Relaxed crystal structures

GaSiO3 (P43212), relaxed in r2SCAN:
{"group": "P4_32_12", "cell": {"a": 7.448, "c": 9.851}, "sites": [["Ga", "4a", 0.1785, 0.1785, 0], ["Ga", "4a", 0.5473, 0.5473, 0], ["Si", "8b", 0.1226, 0.6433, 1.0564], ["O", "8b", 0.0377, 0.4089, 0.4497], ["O", "8b", 0.143, 0.8782, 0.4109], ["O", "8b", 0.0831, 0.1935, 0.2328]]}
